Relaxed surfaces of HoIrSi2 (Cmcm)

Miller indices refer to the conventional cell with roughly a = 4.2 Å, b = 16.6 Å, c = 4.0 Å. A slab's termination, or an adsorbate's site, needn't be the most stable one. Unless it was free, the lattice is the bulk crystal's, which may come from another functional.

A (001) slab (6 Ho, 6 Ir and 12 Si atoms), relaxed in r2SCAN:
24
Lattice="4.0734 0 0 2.0367 8.3537 0 0 0 25.7112" pbc="T T F"
Ir 2.037 2.918 7.609
Si 4.073 4.092 7.63
Si 2.037 0.543 7.807
Ho 2.037 6.626 7.931
Ho 4.073 1.744 9.69
Si 2.037 4.08 9.674
Ir 4.073 5.388 9.679
Si 4.073 7.735 9.862
Ir 2.037 2.945 11.787
Si 4.073 4.21 11.812
Ho 2.037 6.535 11.839
Si 2.037 0.636 11.857
Ho 4.073 1.818 13.872
Si 2.037 4.144 13.899
Ir 4.073 5.409 13.924
Si 4.073 7.718 13.854
Si 2.037 0.619 15.849
Ir 2.037 2.966 16.032
Si 4.073 4.274 16.037
Ho 2.037 6.61 16.021
Ho 4.073 1.728 17.78
Si 4.073 7.811 17.904
Si 2.037 4.262 18.081
Ir 4.073 5.435 18.102

A (021) slab (6 Ho, 6 Ir and 12 Si atoms), relaxed in r2SCAN:
24
Lattice="4.0734 0 0 2.0367 9.3271 0 0 0 26.1879" pbc="T T F"
Ho 2.035 2.592 8.074
Si 4.073 8.949 8.538
Si 4.071 4.66 8.823
Ir 4.073 0.728 8.942
Ir 4.075 6.853 9.688
Si 4.072 2.713 10.17
Si 2.038 7.982 10.266
Ho 2.036 4.908 11.081
Ho 2.036 0.81 11.417
Si 4.073 7.03 12.096
Si 4.073 2.971 12.503
Ir 2.037 8.159 12.672
Ir 4.073 5.061 13.516
Si 4.074 0.922 13.685
Si 2.037 6.19 14.092
Ho 2.037 3.083 14.77
Ho 4.075 8.312 15.107
Si 4.072 5.238 15.921
Si 4.075 1.18 16.018
Ir 2.035 6.367 16.5
Ir 4.074 3.165 17.246
Si 2.039 8.56 17.365
Si 2.037 4.271 17.65
Ho 2.038 1.301 18.113

A (110) slab (6 Ho, 6 Ir and 12 Si atoms), relaxed in r2SCAN:
24
Lattice="4.1485 0 0 0 8.5984 0 0 0 26.3821" pbc="T T F"
Ho 1.037 6.834 8.038
Si 3.111 4.509 8.17
Ir 1.037 3.454 8.44
Si 1.037 1.139 8.831
Si 3.111 8.587 9.504
Ir 3.111 6.262 9.885
Si 1.037 4.989 10.233
Ho 3.111 2.708 10.743
Ho 1.037 7.873 11.695
Si 3.111 5.498 12.181
Ir 1.037 4.293 12.487
Si 1.037 2.036 13.05
Si 3.111 0.859 13.332
Ir 3.111 7.2 13.896
Si 1.037 5.995 14.201
Ho 3.111 3.62 14.687
Ho 1.037 0.187 15.639
Si 3.111 6.504 16.149
Ir 1.037 5.231 16.497
Si 1.037 2.906 16.878
Si 3.111 1.756 17.551
Ir 3.111 8.039 17.942
Si 1.037 6.984 18.212
Ho 3.111 4.659 18.344

A (131) slab (8 Ho, 8 Ir and 16 Si atoms), relaxed in r2SCAN:
32
Lattice="5.814 0 0 1.5331 9.4229 0 0 0 24.4931" pbc="T T F"
Si 2.962 2.517 7.805
Ir 4.585 4.168 8.238
Si 6.353 8.27 8.235
Si 0.635 2.737 8.268
Ho 1.779 5.578 8.364
Si 4.732 6.498 8.669
Ho 3.385 9.273 8.675
Ir 4.725 1.136 8.832
Ir 2.202 3.19 10.104
Si 0.548 1.521 10.671
Si 3.439 7.075 10.692
Si 3.546 1.368 10.932
Ho 4.998 4.226 10.892
Ho 6.369 8.031 11.238
Si 2.06 5.193 11.31
Ir 3.388 9.206 11.746
Ir 5.174 1.572 12.747
Si 6.501 5.584 13.183
Ho 2.193 2.746 13.255
Ho 3.563 6.551 13.601
Si 5.015 9.409 13.561
Si 5.123 3.702 13.801
Si 2.199 9.256 13.822
Ir 6.36 7.588 14.389
Ir 2.303 0.219 15.661
Ho 5.177 1.504 15.818
Si 3.83 4.28 15.824
Ho 0.969 5.199 16.129
Si 2.112 8.04 16.225
Si 2.208 2.508 16.258
Ir 3.976 6.609 16.255
Si 5.6 8.26 16.688

A (111) slab (8 Ho, 8 Ir and 16 Si atoms), relaxed in r2SCAN:
32
Lattice="5.814 0 0 -1.4269 8.4792 0 0 0 26.7864" pbc="T T F"
Si 3.502 3.609 7.881
Si 3.564 8.379 8.649
Ir 5.051 2.212 8.834
Ho 2.043 1.08 8.884
Ir 1.954 4.641 9.215
Ho -0.926 5.829 9.599
Si 1.951 6.948 9.604
Si 0.573 3.221 10.498
Si 3.507 3.214 10.49
Si 0.653 7.933 11.437
Ho 4.945 0.63 11.589
Ir 2.059 1.768 11.731
Ir 4.934 4.209 12.132
Ho 2.036 5.329 12.322
Si -0.892 6.492 12.568
Si 0.578 2.733 13.367
Si 3.49 2.758 13.42
Si 3.533 7.478 14.219
Ho 2.033 0.161 14.465
Ir 4.949 1.282 14.655
Ir 2.01 3.722 15.055
Ho 4.937 4.86 15.197
Si 1.989 6.037 15.35
Si 0.561 2.276 16.296
Si 3.495 2.269 16.289
Si 0.691 7.021 17.182
Ho 3.568 8.14 17.187
Ir 2.114 0.849 17.571
Ho 2.026 4.41 17.902
Ir 4.831 3.278 17.952
Si -0.923 5.59 18.138
Si 0.567 1.881 18.906

A (101) slab (16 Ho, 16 Ir and 32 Si atoms), relaxed in r2SCAN:
64
Lattice="5.814 0 0 0 16.7074 0 0 0 28.4192" pbc="T T F"
Si 3.68 12.544 7.946
Ir 5.286 11.382 9.089
Ir 2.131 13.742 9.137
Si 2.323 4.229 9.288
Si 5.11 9.079 9.31
Si 2.208 16.05 9.312
Ho 2.267 10.175 9.358
Ho 5.159 14.87 9.356
Ir 3.839 2.941 10.423
Ir 0.75 5.431 10.44
Si 3.831 0.606 10.475
Si 0.842 7.752 10.512
Ho 0.904 1.746 10.612
Ho 3.75 6.659 10.615
Si 3.706 12.531 10.612
Si 0.792 12.53 10.651
Si 2.292 4.19 11.887
Si 5.193 4.182 11.888
Si 2.222 8.966 12.116
Ho 5.148 10.171 12.126
Ir 2.26 11.289 12.078
Ir 5.131 13.746 12.095
Ho 2.252 14.893 12.113
Si 5.116 16.071 12.139
Ir 0.849 2.942 13.349
Ho 3.739 1.813 13.388
Ir 3.727 5.402 13.365
Ho 0.822 6.543 13.394
Si 0.851 0.619 13.462
Si 3.723 7.724 13.471
Si 0.799 12.532 13.554
Si 3.674 12.526 13.601
Si 5.206 4.182 14.818
Si 2.267 4.175 14.865
Si 5.158 8.984 14.948
Ho 2.245 10.165 15.026
Ho 5.141 14.894 15.031
Si 2.215 16.088 14.958
Ir 5.154 11.306 15.054
Ir 2.217 13.765 15.071
Si 3.764 0.636 16.28
Ho 0.814 1.814 16.307
Ir 3.749 2.961 16.324
Ir 0.806 5.419 16.342
Ho 3.732 6.537 16.294
Si 0.844 7.742 16.304
Si 0.774 12.517 16.532
Si 3.687 12.526 16.531
Si 2.275 4.177 17.768
Si 5.174 4.177 17.807
Ho 5.13 10.048 17.804
Ho 2.162 14.961 17.807
Si 2.224 8.955 17.908
Si 5.049 16.101 17.944
Ir 2.316 11.276 17.979
Ir 5.041 13.766 17.996
Si 0.858 0.657 19.107
Ho 3.721 1.837 19.064
Ho 0.8 6.532 19.061
Si 3.771 7.628 19.109
Si 0.744 12.479 19.132
Ir 0.935 2.966 19.283
Ir 3.594 5.325 19.33
Si 5.2 4.164 20.473

A (100) slab (10 Ho, 10 Ir and 20 Si atoms), relaxed in r2SCAN:
40
Lattice="4.1485 0 0 0 16.7074 0 0 0 23.4867" pbc="T T F"
Si 3.111 4.245 7.566
Ir 1.037 5.345 7.56
Ir 3.111 11.363 7.56
Si 1.037 12.463 7.566
Si 1.037 7.693 7.676
Si 3.111 9.015 7.676
Ho 1.037 1.912 7.941
Ho 3.111 14.796 7.941
Ir 3.111 2.961 9.64
Ir 1.037 13.746 9.64
Si 3.111 0.595 9.729
Si 1.037 4.273 9.667
Ho 3.111 6.57 9.711
Ho 1.037 10.137 9.711
Si 3.111 12.434 9.667
Si 1.037 16.112 9.729
Ho 1.037 1.759 11.743
Si 3.111 4.145 11.743
Ir 1.037 5.427 11.743
Si 1.037 7.747 11.743
Si 3.111 8.96 11.743
Ir 3.111 11.28 11.743
Si 1.037 12.562 11.743
Ho 3.111 14.949 11.743
Si 3.111 0.595 13.758
Ir 3.111 2.961 13.847
Si 1.037 4.273 13.819
Ho 3.111 6.57 13.775
Ho 1.037 10.137 13.775
Si 3.111 12.434 13.819
Ir 1.037 13.746 13.847
Si 1.037 16.112 13.758
Ho 1.037 1.912 15.546
Ho 3.111 14.796 15.546
Si 1.037 7.693 15.811
Si 3.111 9.015 15.811
Si 3.111 4.245 15.92
Ir 1.037 5.345 15.927
Ir 3.111 11.363 15.927
Si 1.037 12.463 15.92
